Relaxed crystal structures

Ba2CuIrO6 (I4/m), relaxed in r2SCAN+U:
{"group": "I4/m", "cell": {"a": 5.558, "c": 8.616}, "sites": [["Ba", "4d", 0, 0.5, 0.25], ["Cu", "2a", 0, 0, 0], ["Ir", "2b", 0, 0, 0.5], ["O", "4e", 0, 0, 0.2766], ["O", "8h", 0.2396, 0.266, 0]]}

LiBa7Cu4Ir4O24 (P1), relaxed in r2SCAN+U:
{"group": "P1", "cell": {"a": 7.816, "b": 7.776, "c": 8.697, "alpha": 90.17, "beta": 90.08, "gamma": 89.86}, "sites": [["Li", "1a", 0.2865, 0.2553, 0.1256], ["Ba", "1a", 0.7514, 0.25, 0.2496], ["Ba", "1a", 0.25, 0.7497, 0.2504], ["Ba", "1a", 0.7488, 0.7488, 0.2508], ["Ba", "1a", 0.2491, 0.2496, 0.7412], ["Ba", "1a", 0.7495, 0.2501, 0.7481], ["Ba", "1a", 0.2495, 0.7503, 0.748], ["Ba", "1a", 0.7511, 0.7501, 0.745], ["Cu", "1a", 0.0041, 0.0013, 0.0058], ["Cu", "1a", 0.5003, 0.5021, -0.002], ["Cu", "1a", 0.4956, 0.0042, 0.4841], ["Cu", "1a", 0.0036, 0.4948, 0.4847], ["Ir", "1a", 0.5006, 0.0011, 0.0028], ["Ir", "1a", 0.0012, 0.4976, 0.0027], ["Ir", "1a", 0.0012, 0.0011, 0.4964], ["Ir", "1a", 0.497, 0.4972, 0.4967], ["O", "1a", -0.0012, 0, 0.2786], ["O", "1a", -0.0022, -0.0047, 0.719], ["O", "1a", 0.4944, 0.4917, 0.2789], ["O", "1a", 0.5026, 0.5057, 0.7202], ["O", "1a", 0.5017, 0.0021, 0.2231], ["O", "1a", 0.499, -0.0007, 0.783], ["O", "1a", -0.0021, 0.5, 0.222], ["O", "1a", 0.0019, 0.5014, 0.7825], ["O", "1a", 0.2529, 0.0342, 0.005], ["O", "1a", 0.9723, 0.2524, -0.0043], ["O", "1a", 0.7474, 0.9773, 0.0011], ["O", "1a", 0.026, 0.747, 0.0025], ["O", "1a", 0.7531, 0.5251, 0.0003], ["O", "1a", 0.4749, 0.753, 0.0032], ["O", "1a", 0.2487, 0.4672, 0.0043], ["O", "1a", 0.5209, 0.2498, 0.0031], ["O", "1a", 0.7523, -0.0002, 0.4957], ["O", "1a", 0.5039, 0.2524, 0.5157], ["O", "1a", 0.2452, 0.9951, 0.5067], ["O", "1a", 0.5004, 0.7479, 0.4929], ["O", "1a", 0.2532, 0.5039, 0.509], ["O", "1a", 0.9983, 0.7503, 0.4947], ["O", "1a", 0.7461, 0.4988, 0.4938], ["O", "1a", -0.0058, 0.2461, 0.5131]]}

Ba7CaCu4Ir4O24 (P2), relaxed in r2SCAN+U:
{"group": "P2", "cell": {"a": 7.787, "b": 8.68, "c": 7.801, "beta": 90.03}, "sites": [["Ba", "1a", 0, 0, 0], ["Ba", "1a", 0, 0.4913, 0], ["Ba", "1b", 0, 0.4931, 0.5], ["Ba", "1b", 0, 0.9961, 0.5], ["Ba", "1c", 0.5, 0.0042, 0], ["Ba", "1c", 0.5, 0.4996, 0], ["Ba", "1d", 0.5, 0.4955, 0.5], ["Ca", "1d", 0.5, 0.9589, 0.5], ["Cu", "2e", 0.2501, 0.7502, 0.7519], ["Cu", "2e", 0.2516, 0.2377, 0.2511], ["Ir", "2e", 0.2515, 0.7508, 0.2521], ["Ir", "2e", 0.2552, 0.2451, 0.7454], ["O", "2e", 0.0032, 0.7568, 0.2268], ["O", "2e", 0.0042, 0.2374, 0.7322], ["O", "2e", 0.2263, 0.7443, 0.4985], ["O", "2e", 0.2319, 0.2356, 0.9947], ["O", "2e", 0.2447, 0.4682, 0.7538], ["O", "2e", 0.2483, 0.5301, 0.2453], ["O", "2e", 0.2661, 0.9732, 0.2664], ["O", "2e", 0.2705, 0.2548, 0.5003], ["O", "2e", 0.2731, 0.0239, 0.7295], ["O", "2e", 0.275, 0.7574, 0.0044], ["O", "2e", 0.4998, 0.2626, 0.7736], ["O", "2e", 0.4997, 0.7503, 0.2856]]}

Ba7PbCu4Ir4O24 (P2), relaxed in r2SCAN+U:
{"group": "P2", "cell": {"a": 7.822, "b": 8.667, "c": 7.823, "beta": 90.03}, "sites": [["Ba", "1a", 0, 0, 0], ["Ba", "1a", 0, 0.4918, 0], ["Ba", "1b", 0, 0.49, 0.5], ["Ba", "1b", 0, 0.9968, 0.5], ["Ba", "1c", 0.5, 0.4941, 0], ["Ba", "1c", 0.5, 0.9974, 0], ["Ba", "1d", 0.5, 0.9974, 0.5], ["Pb", "1d", 0.5, 0.5195, 0.5], ["Cu", "2e", 0.249, 0.7452, 0.7496], ["Cu", "2e", 0.2516, 0.251, 0.2513], ["Ir", "2e", 0.25, 0.7434, 0.2495], ["Ir", "2e", 0.2524, 0.2453, 0.7474], ["O", "2e", 0.0034, 0.7406, 0.2748], ["O", "2e", 0.0036, 0.25, 0.7658], ["O", "2e", 0.2262, 0.7422, 0.0024], ["O", "2e", 0.23, 0.2357, 0.502], ["O", "2e", 0.2475, 0.9648, 0.2511], ["O", "2e", 0.2479, 0.0215, 0.7522], ["O", "2e", 0.2558, 0.5206, 0.2549], ["O", "2e", 0.2581, 0.4673, 0.7409], ["O", "2e", 0.2649, 0.2482, 0.9973], ["O", "2e", 0.2833, 0.7373, 0.4979], ["O", "2e", 0.4968, 0.7453, 0.226], ["O", "2e", 0.4979, 0.2401, 0.7342]]}

Ba7BiCu4Ir4O24 (P1), relaxed in r2SCAN+U:
{"group": "P1", "cell": {"a": 7.867, "b": 7.836, "c": 8.674, "alpha": 90.47, "beta": 90.22, "gamma": 89.97}, "sites": [["Bi", "1a", 0.2898, 0.263, 0.1888], ["Ba", "1a", 0.7614, 0.2478, 0.2538], ["Ba", "1a", 0.2484, 0.7525, 0.2546], ["Ba", "1a", 0.7501, 0.7484, 0.2556], ["Ba", "1a", 0.2474, 0.2492, 0.7407], ["Ba", "1a", 0.7523, 0.2496, 0.744], ["Ba", "1a", 0.2479, 0.7512, 0.745], ["Ba", "1a", 0.7535, 0.7516, 0.7396], ["Cu", "1a", 0, 0.0025, 0.002], ["Cu", "1a", 0.5086, 0.5076, -0.0117], ["Cu", "1a", 0.4978, -0.0004, 0.4904], ["Cu", "1a", 0.0023, 0.4967, 0.4907], ["Ir", "1a", 0.504, 0.9949, 1.0012], ["Ir", "1a", -0.0036, 0.5027, 0.0005], ["Ir", "1a", 0.0021, 0.0007, 0.4987], ["Ir", "1a", 0.4963, 0.4948, 0.5003], ["O", "1a", 0.0027, -0.0004, 0.2782], ["O", "1a", 0.9976, 0.9974, 0.7227], ["O", "1a", 0.4829, 0.4786, 0.2747], ["O", "1a", 0.5048, 0.504, 0.7232], ["O", "1a", 0.4931, 0.0109, 0.2249], ["O", "1a", 0.5, 1.0045, 0.7827], ["O", "1a", 0.0048, 0.4987, 0.2223], ["O", "1a", 0.0036, 0.5014, 0.7794], ["O", "1a", 0.2519, 0.0452, 0.008], ["O", "1a", 0.9672, 0.2551, -0.0014], ["O", "1a", 0.7485, 0.9638, 0.0038], ["O", "1a", 0.0359, 0.747, 0.0012], ["O", "1a", 0.7544, 0.5384, -0.0019], ["O", "1a", 0.4616, 0.7529, 0.0017], ["O", "1a", 0.2491, 0.46, 0.0087], ["O", "1a", 0.5132, 0.2535, 0.022], ["O", "1a", 0.7519, 0.0092, 0.4969], ["O", "1a", 0.4887, 0.2506, 0.5088], ["O", "1a", 0.2471, 0.9844, 0.5085], ["O", "1a", 0.5103, 0.7434, 0.4899], ["O", "1a", 0.2527, 0.5118, 0.5093], ["O", "1a", 0.9886, 0.7504, 0.4961], ["O", "1a", 0.7446, 0.4869, 0.4919], ["O", "1a", 0.0061, 0.2463, 0.5085]]}

Ba7BiCu4Ir4O24 (P1), relaxed in HSE06:
{"group": "P1", "cell": {"a": 7.827, "b": 7.815, "c": 8.704, "alpha": 90.47, "beta": 90.25, "gamma": 90.1}, "sites": [["Bi", "1a", 0.288, 0.2579, 0.1816], ["Ba", "1a", 0.7601, 0.2473, 0.2543], ["Ba", "1a", 0.2494, 0.7517, 0.2524], ["Ba", "1a", 0.7485, 0.7492, 0.2542], ["Ba", "1a", 0.2482, 0.2493, 0.7391], ["Ba", "1a", 0.7524, 0.2496, 0.7437], ["Ba", "1a", 0.2494, 0.751, 0.7447], ["Ba", "1a", 0.7524, 0.752, 0.7418], ["Cu", "1a", -0.0023, 0.0029, 0.0006], ["Cu", "1a", 0.5076, 0.5091, 0.9917], ["Cu", "1a", 0.4977, 0.9998, 0.4902], ["Cu", "1a", 0.0022, 0.4966, 0.4912], ["Ir", "1a", 0.5041, 0.9954, 0.0005], ["Ir", "1a", 0.9958, 0.5026, 0.0007], ["Ir", "1a", 0.002, 0, 0.4991], ["Ir", "1a", 0.4966, 0.4948, 0.4994], ["O", "1a", 0.0033, 0.9997, 0.2822], ["O", "1a", 0.9978, 0.9972, 0.7201], ["O", "1a", 0.4848, 0.4802, 0.278], ["O", "1a", 0.5052, 0.5033, 0.7194], ["O", "1a", 0.4922, 0.0099, 0.2214], ["O", "1a", 0.5, 0.0062, 0.7859], ["O", "1a", 0.0009, 0.5018, 0.2192], ["O", "1a", 0.0041, 0.4999, 0.7827], ["O", "1a", 0.2483, 0.0456, 0.0078], ["O", "1a", 0.9712, 0.2566, 1.0015], ["O", "1a", 0.7519, 0.9571, 0.0037], ["O", "1a", 0.033, 0.7437, -0.0002], ["O", "1a", 0.7552, 0.5313, 0.9964], ["O", "1a", 0.4618, 0.7498, -0.0006], ["O", "1a", 0.248, 0.4617, 0.0095], ["O", "1a", 0.5115, 0.2567, 0.0234], ["O", "1a", 0.7524, 0.004, 0.4969], ["O", "1a", 0.4949, 0.2515, 0.5091], ["O", "1a", 0.2463, 0.989, 0.5092], ["O", "1a", 0.5057, 0.7427, 0.4905], ["O", "1a", 0.2537, 0.5068, 0.5093], ["O", "1a", 0.993, 0.7512, 0.4968], ["O", "1a", 0.7444, 0.4912, 0.4918], ["O", "1a", 0.001, 0.2448, 0.5095]]}

Ba7BiCu4Ir4O24 (P1), relaxed in r2SCAN+U:
{"group": "P1", "cell": {"a": 11.1, "b": 11.097, "c": 8.676, "alpha": 90.21, "beta": 89.7, "gamma": 90.04}, "sites": [["Bi", "1a", 0.0078, 0.2745, 0.1896], ["Bi", "1a", 0.477, 0.7614, 0.6889], ["Ba", "1a", 0.2454, 0.0008, 0.2513], ["Ba", "1a", 0.499, 0.2514, 0.2503], ["Ba", "1a", 0.7561, 0.0023, 0.2496], ["Ba", "1a", -0.0012, 0.7491, 0.2452], ["Ba", "1a", 0.2508, 0.5017, 0.2504], ["Ba", "1a", 0.5032, 0.7503, 0.2423], ["Ba", "1a", 0.7509, 0.5028, 0.2488], ["Ba", "1a", 0.7507, -0.0032, 0.7508], ["Ba", "1a", 0.5, 0.2513, 0.7508], ["Ba", "1a", 0.7464, 0.5067, 0.7523], ["Ba", "1a", 0.0005, 0.7531, 0.7455], ["Ba", "1a", 0.2463, 0.0012, 0.7478], ["Ba", "1a", -0.0036, 0.2485, 0.7425], ["Ba", "1a", 0.2491, 0.5026, 0.749], ["Cu", "1a", 0.0002, 0.0002, 0.0012], ["Cu", "1a", 0.5018, -0.0009, -0.0072], ["Cu", "1a", 0.0005, 0.5082, 0.9885], ["Cu", "1a", 0.4995, 0.5044, -0.0066], ["Cu", "1a", 0.7509, 0.75, 0.499], ["Cu", "1a", 0.7517, 0.2514, 0.4925], ["Cu", "1a", 0.2428, 0.7494, 0.4895], ["Cu", "1a", 0.2464, 0.2488, 0.4938], ["Ir", "1a", 0.2532, 0.249, 0.002], ["Ir", "1a", 0.745, 0.2492, 0.0015], ["Ir", "1a", 0.2561, 0.7517, -0.0008], ["Ir", "1a", 0.7492, 0.7525, -0.0015], ["Ir", "1a", 0.5015, 0.0048, 0.5017], ["Ir", "1a", 0.5016, 0.4966, 0.5019], ["Ir", "1a", -0.001, 0.0024, 0.4968], ["Ir", "1a", -0.0016, 0.4955, 0.5007], ["O", "1a", 0.2423, 0.2513, 0.2249], ["O", "1a", 0.2453, 0.2534, 0.7838], ["O", "1a", 0.7507, 0.2524, 0.2234], ["O", "1a", 0.7497, 0.2535, 0.7815], ["O", "1a", 0.2489, 0.7522, 0.222], ["O", "1a", 0.2703, 0.7509, 0.7727], ["O", "1a", 0.7516, 0.7516, 0.2227], ["O", "1a", 0.7516, 0.7521, 0.777], ["O", "1a", 0.4982, 0.9939, 0.7249], ["O", "1a", 0.498, -0.0025, 0.2837], ["O", "1a", 0.4973, 0.5022, 0.7236], ["O", "1a", 0.4986, 0.502, 0.2818], ["O", "1a", -0.0012, 0.0001, 0.721], ["O", "1a", 0.0017, -0.0005, 0.2751], ["O", "1a", -0.0001, 0.5029, 0.7233], ["O", "1a", -0.0003, 0.4804, 0.274], ["O", "1a", 0.1039, 0.1457, 0.0104], ["O", "1a", 0.8598, 0.1171, 0.0021], ["O", "1a", 0.8874, 0.8631, -0.0019], ["O", "1a", 0.1433, 0.8861, -0.0078], ["O", "1a", 0.6081, 0.1425, 0.0002], ["O", "1a", 0.3558, 0.1089, 0.0011], ["O", "1a", 0.3898, 0.8595, 0.0032], ["O", "1a", 0.643, 0.8896, 0.0066], ["O", "1a", 0.1196, 0.6404, -0.0111], ["O", "1a", 0.8631, 0.6159, -0.0012], ["O", "1a", 0.8913, 0.3591, 0.0116], ["O", "1a", 0.1261, 0.381, 0.0224], ["O", "1a", 0.6181, 0.6394, 0.0026], ["O", "1a", 0.3612, 0.6127, 0.0073], ["O", "1a", 0.389, 0.3596, 0.0023], ["O", "1a", 0.6391, 0.3888, 0.0023], ["O", "1a", 0.6047, 0.856, 0.5104], ["O", "1a", 0.634, 0.6121, 0.5049], ["O", "1a", 0.8891, 0.6325, 0.4909], ["O", "1a", 0.8637, 0.8886, 0.4971], ["O", "1a", 0.6078, 0.36, 0.4998], ["O", "1a", 0.6411, 0.1079, 0.5024], ["O", "1a", 0.8897, 0.1349, 0.4996], ["O", "1a", 0.8612, 0.3907, 0.5097], ["O", "1a", 0.1118, 0.8651, 0.4967], ["O", "1a", 0.1342, 0.6088, 0.4922], ["O", "1a", 0.3911, 0.6426, 0.5115], ["O", "1a", 0.3702, 0.8775, 0.521], ["O", "1a", 0.1098, 0.3634, 0.5053], ["O", "1a", 0.138, 0.109, 0.5044], ["O", "1a", 0.3906, 0.1405, 0.5031], ["O", "1a", 0.3614, 0.3912, 0.5008]]}

Ba7Cu4PdIr4O24 (Cmm2), relaxed in r2SCAN+U:
{"group": "Cmm2", "cell": {"a": 11.13, "b": 11.156, "c": 8.743}, "sites": [["Ba", "2a", 0, 0, 0], ["Ba", "2a", 0, 0, 0.4729], ["Ba", "2b", 0, 0.5, 0.0301], ["Ba", "4c", 0.25, 0.25, 0.4784], ["Ba", "4c", 0.25, 0.25, 0.995], ["Cu", "4d", 0.2547, 0, 0.2565], ["Cu", "4e", 0, 0.2456, 0.7344], ["Pd", "2b", 0, 0.5, 0.6808], ["Ir", "4d", 0.2422, 0, 0.7312], ["Ir", "4e", 0, 0.2502, 0.2402], ["O", "4d", 0.2348, 0, 0.5134], ["O", "4d", 0.2583, 0, 0.9479], ["O", "4e", 0, 0.2427, 0.4559], ["O", "4e", 0, 0.2496, 0.0163], ["O", "8f", 0.124, 0.1244, 0.2343], ["O", "8f", 0.1269, 0.1257, 0.7442], ["O", "8f", 0.1267, 0.3746, 0.7126], ["O", "8f", 0.1278, 0.3682, 0.2304]]}

Ba7Cu4Ir4SbO24 (P1), relaxed in r2SCAN+U:
{"group": "P1", "cell": {"a": 7.864, "b": 7.811, "c": 8.731, "alpha": 90.75, "beta": 90.45, "gamma": 90.02}, "sites": [["Sb", "1a", 0.3046, 0.2664, 0.1717], ["Ba", "1a", 0.7657, 0.2462, 0.2557], ["Ba", "1a", 0.2474, 0.7525, 0.2536], ["Ba", "1a", 0.7481, 0.747, 0.2561], ["Ba", "1a", 0.2474, 0.2489, 0.7381], ["Ba", "1a", 0.7528, 0.25, 0.7413], ["Ba", "1a", 0.2475, 0.7507, 0.744], ["Ba", "1a", 0.7543, 0.7516, 0.7364], ["Cu", "1a", -0.0002, 0.0052, 0.0023], ["Cu", "1a", 0.5118, 0.5116, 0.9851], ["Cu", "1a", 0.4962, 0.9996, 0.4867], ["Cu", "1a", 0.0028, 0.4941, 0.4876], ["Ir", "1a", 0.5064, 0.9937, 0.0017], ["Ir", "1a", 0.9944, 0.5031, 0.0009], ["Ir", "1a", 0.0021, -0.0011, 0.4986], ["Ir", "1a", 0.4943, 0.4922, 0.4984], ["O", "1a", -0.0015, 0.9932, 0.2809], ["O", "1a", 0.9986, 0.9985, 0.7216], ["O", "1a", 0.4797, 0.4719, 0.2743], ["O", "1a", 0.5048, 0.5047, 0.7206], ["O", "1a", 0.4971, 0.0103, 0.2231], ["O", "1a", 0.501, 0.005, 0.7853], ["O", "1a", -0.003, 0.5053, 0.2206], ["O", "1a", 0.0059, 0.4996, 0.7813], ["O", "1a", 0.2534, 0.0552, 0.0119], ["O", "1a", 0.9588, 0.2556, 0.998], ["O", "1a", 0.751, 0.9557, 0.0032], ["O", "1a", 0.0415, 0.7474, -0.0002], ["O", "1a", 0.7551, 0.5456, 0.9934], ["O", "1a", 0.4562, 0.7527, 0.0005], ["O", "1a", 0.2489, 0.4537, 0.0142], ["O", "1a", 0.5136, 0.2564, 0.0266], ["O", "1a", 0.7507, 0.0052, 0.4989], ["O", "1a", 0.4916, 0.2485, 0.5118], ["O", "1a", 0.2468, 0.9818, 0.5123], ["O", "1a", 0.5075, 0.7418, 0.4857], ["O", "1a", 0.2518, 0.512, 0.5116], ["O", "1a", 0.9896, 0.7483, 0.4977], ["O", "1a", 0.7442, 0.4877, 0.4911], ["O", "1a", 0.0028, 0.2453, 0.5085]]}

Ba7Cu4HgIr4O24 (P2), relaxed in r2SCAN+U:
{"group": "P2", "cell": {"a": 7.784, "b": 8.763, "c": 7.789, "beta": 90.48}, "sites": [["Ba", "1a", 0, 0, 0], ["Ba", "1a", 0, 0.4846, 0], ["Ba", "1b", 0, 0.4879, 0.5], ["Ba", "1b", 0, 0.9941, 0.5], ["Ba", "1c", 0.5, 0.4836, 0], ["Ba", "1c", 0.5, 0.9886, 0], ["Ba", "1d", 0.5, 0.9922, 0.5], ["Cu", "2e", 0.2479, 0.7361, 0.7517], ["Cu", "2e", 0.2544, 0.2503, 0.2542], ["Hg", "1d", 0.5, 0.5043, 0.5], ["Ir", "2e", 0.2522, 0.2396, 0.7478], ["Ir", "2e", 0.256, 0.739, 0.2564], ["O", "2e", 0.0004, 0.2513, 0.7435], ["O", "2e", 0.0082, 0.7082, 0.2462], ["O", "2e", 0.2367, 0.954, 0.2371], ["O", "2e", 0.2384, 0.0187, 0.7614], ["O", "2e", 0.243, 0.2515, 0.9993], ["O", "2e", 0.2426, 0.7607, 0.5015], ["O", "2e", 0.2533, 0.2188, 0.5025], ["O", "2e", 0.2557, 0.7089, 0.0084], ["O", "2e", 0.2653, 0.457, 0.7346], ["O", "2e", 0.2978, 0.5159, 0.2981], ["O", "2e", 0.4976, 0.2192, 0.7624], ["O", "2e", 0.4984, 0.7611, 0.7474]]}

Ba7BiCu4Ir4O24 (Pc), relaxed in r2SCAN+U:
{"group": "Pn", "cell": {"a": 7.884, "b": 17.233, "c": 7.854, "beta": 90.09}, "sites": [["Bi", "2a", 0.3064, 0.0994, 0.2681], ["Ba", "2a", 0.7642, 0.1309, 0.2502], ["Ba", "2a", 0.2491, 0.1284, 0.756], ["Ba", "2a", 0.7474, 0.1303, 0.7511], ["Ba", "2a", 0.2484, 0.375, 0.2477], ["Ba", "2a", 0.75, 0.3756, 0.2473], ["Ba", "2a", 0.248, 0.3765, 0.7489], ["Ba", "2a", 0.7502, 0.3749, 0.7495], ["Cu", "2a", 0.5103, 0.9926, 0.5137], ["Cu", "2a", 0.4982, 0.2507, -0.0004], ["Cu", "2a", 0.002, 0.2511, 0.4977], ["Cu", "2a", -0.0009, 0.4994, -0.0016], ["Ir", "2a", 0.5011, -0.0003, 0.999], ["Ir", "2a", 0.0022, 0.2506, 0.0002], ["Ir", "2a", 0.4962, 0.2514, 0.4962], ["Ir", "2a", 0.4989, 0.4999, -0.0018], ["O", "2a", 0.5021, 0.1121, 0.0103], ["O", "2a", -0.0016, 0.1097, 0.5125], ["O", "2a", 0.2551, 0.007, 0.0557], ["O", "2a", 0.9562, 0.9997, 0.2561], ["O", "2a", 0.2508, 0.0061, 0.4575], ["O", "2a", 0.5203, 0.0127, 0.2585], ["O", "2a", -0.0015, 0.1385, -0.0039], ["O", "2a", 0.9983, 0.3627, 0.997], ["O", "2a", 0.4878, 0.1366, 0.4848], ["O", "2a", 0.5025, 0.3622, 0.5011], ["O", "2a", 0.7524, 0.2501, 0.0088], ["O", "2a", 0.4877, 0.2519, 0.2518], ["O", "2a", 0.2464, 0.2531, 0.9843], ["O", "2a", 0.5085, 0.2462, 0.7439], ["O", "2a", 0.2529, 0.2533, 0.512], ["O", "2a", 0.9887, 0.25, 0.7508], ["O", "2a", 0.7442, 0.2472, 0.4887], ["O", "2a", 0.0073, 0.2531, 0.2456], ["O", "2a", 0.4997, 0.388, -0.0028], ["O", "2a", -0.002, 0.3882, 0.4988], ["O", "2a", 0.2524, 0.4997, 0.0067], ["O", "2a", 0.9906, 0.4997, 0.2509], ["O", "2a", 0.2457, 0.4997, 0.49], ["O", "2a", 0.5074, 0.4994, 0.2457]]}

Ba7BiCu4Ir4O24 (P42), relaxed in r2SCAN+U:
{"group": "P4_2", "cell": {"a": 11.121, "c": 8.651}, "sites": [["Ba", "2a", 0, 0, 0], ["Ba", "2c", 0, 0.5, 0.0044], ["Ba", "2c", 0, 0.5, 0.4938], ["Ba", "4d", 0.2503, 0.2505, 0.0012], ["Ba", "4d", 0.2498, 0.2512, 0.4996], ["Bi", "2b", 0.5, 0.5, 0.421], ["Cu", "4d", 0.0014, 0.2503, 0.7509], ["Cu", "4d", 0.249, 0.5006, 0.2394], ["Ir", "4d", 0.0009, 0.7508, 0.2499], ["Ir", "4d", 0.2459, 0.501, 0.7524], ["O", "4d", 0.001, 0.7497, 0.0269], ["O", "4d", 0.0006, 0.7497, 0.4726], ["O", "4d", 0.1124, 0.39, 0.7472], ["O", "4d", 0.1127, 0.1183, 0.2501], ["O", "4d", 0.118, 0.6192, 0.2509], ["O", "4d", 0.1302, 0.3663, 0.2502], ["O", "4d", 0.134, 0.8639, 0.2501], ["O", "4d", 0.1399, 0.6388, 0.7478], ["O", "4d", 0.2475, 0.5022, 0.9761], ["O", "4d", 0.2592, 0.498, 0.5347], ["O", "4d", 0.375, 0.3764, 0.7778], ["O", "4d", 0.3863, 0.3874, 0.2679]]}

Ba7BiCu4Ir4O24 (P-1), relaxed in r2SCAN+U:
{"group": "P-1", "cell": {"a": 11.132, "b": 11.119, "c": 8.64, "alpha": 89.98, "beta": 89.92, "gamma": 90.09}, "sites": [["Bi", "2i", 0.8782, 0.8739, 0.9228], ["Ba", "2i", 0.1237, 0.6232, 0.0021], ["Ba", "2i", 0.373, 0.8741, 0.004], ["Ba", "2i", 0.6275, 0.6254, 0.0015], ["Ba", "2i", 0.877, 0.8749, 0.4916], ["Ba", "2i", 0.1258, 0.6231, 0.5024], ["Ba", "2i", 0.3758, 0.873, 0.4957], ["Ba", "2i", 0.6255, 0.6245, 0.4973], ["Cu", "2i", 0.8758, 0.6207, 0.7448], ["Cu", "2i", 0.3761, 0.6235, 0.7535], ["Cu", "2i", 0.8786, 0.1298, 0.7564], ["Cu", "2i", 0.3708, 0.1251, 0.7614], ["Ir", "2i", 0.132, 0.8764, 0.7532], ["Ir", "2i", 0.6195, 0.8761, 0.7532], ["Ir", "2i", 0.1251, 0.3709, 0.7494], ["Ir", "2i", 0.6243, 0.3759, 0.7498], ["O", "2i", 0.1221, 0.8779, 0.9745], ["O", "2i", 0.1237, 0.8762, 0.5321], ["O", "2i", 0.6233, 0.876, 0.9753], ["O", "2i", 0.6298, 0.8747, 0.5338], ["O", "2i", 0.1226, 0.3623, 0.971], ["O", "2i", 0.1261, 0.3768, 0.5236], ["O", "2i", 0.6243, 0.3754, 0.973], ["O", "2i", 0.6256, 0.3759, 0.5266], ["O", "2i", 0.9882, 0.7619, 0.7624], ["O", "2i", 0.7533, 0.7541, 0.7695], ["O", "2i", 0.7559, 0.4924, 0.7514], ["O", "2i", 0.011, 0.5049, 0.7552], ["O", "2i", 0.4873, 0.7638, 0.7485], ["O", "2i", 0.2367, 0.738, 0.7531], ["O", "2i", 0.2564, 0.487, 0.7544], ["O", "2i", 0.5111, 0.5088, 0.7487], ["O", "2i", 0.9904, 0.2612, 0.7329], ["O", "2i", 0.7394, 0.2441, 0.7495], ["O", "2i", 0.7634, 0.9883, 0.7643], ["O", "2i", -0.0034, -0.0057, 0.7612], ["O", "2i", 0.4922, 0.2622, 0.7487], ["O", "2i", 0.2394, 0.2422, 0.7405], ["O", "2i", 0.2649, 0.9844, 0.7456], ["O", "2i", 0.5138, 0.0138, 0.7496]]}

Ba7BiCu4Ir4O24 (P-4), relaxed in r2SCAN+U:
{"group": "P-4", "cell": {"a": 11.114, "c": 8.656}, "sites": [["Bi", "2g", 0, 0.5, 0.0785], ["Ba", "1a", 0, 0, 0], ["Ba", "1c", 0.5, 0.5, 0], ["Ba", "4h", 0.251, 0.253, -0.0002], ["Ba", "1b", 0, 0, 0.5], ["Ba", "1d", 0.5, 0.5, 0.5], ["Ba", "2g", 0, 0.5, 0.5083], ["Ba", "4h", 0.25, 0.2527, 0.5021], ["Cu", "4h", 0.5, 0.7449, 0.7459], ["Cu", "4h", 0.0028, 0.7448, 0.7625], ["Ir", "4h", 0.7566, -0.0013, 0.7531], ["Ir", "4h", 0.7533, 0.4989, 0.75], ["O", "4h", 0.7487, -0.002, 0.9751], ["O", "4h", 0.748, 0.0005, 0.5346], ["O", "4h", 0.7598, 0.4982, 0.9708], ["O", "4h", 0.7471, 0.4997, 0.5245], ["O", "4h", 0.6125, 0.8861, 0.7617], ["O", "4h", 0.3778, 0.8787, 0.7677], ["O", "4h", 0.3793, 0.6177, 0.7548], ["O", "4h", 0.6342, 0.6288, 0.7546], ["O", "4h", 0.1123, 0.8872, 0.7515], ["O", "4h", 0.8644, 0.8622, 0.7512], ["O", "4h", 0.879, 0.6161, 0.7387], ["O", "4h", 0.1375, 0.6353, 0.7351]]}
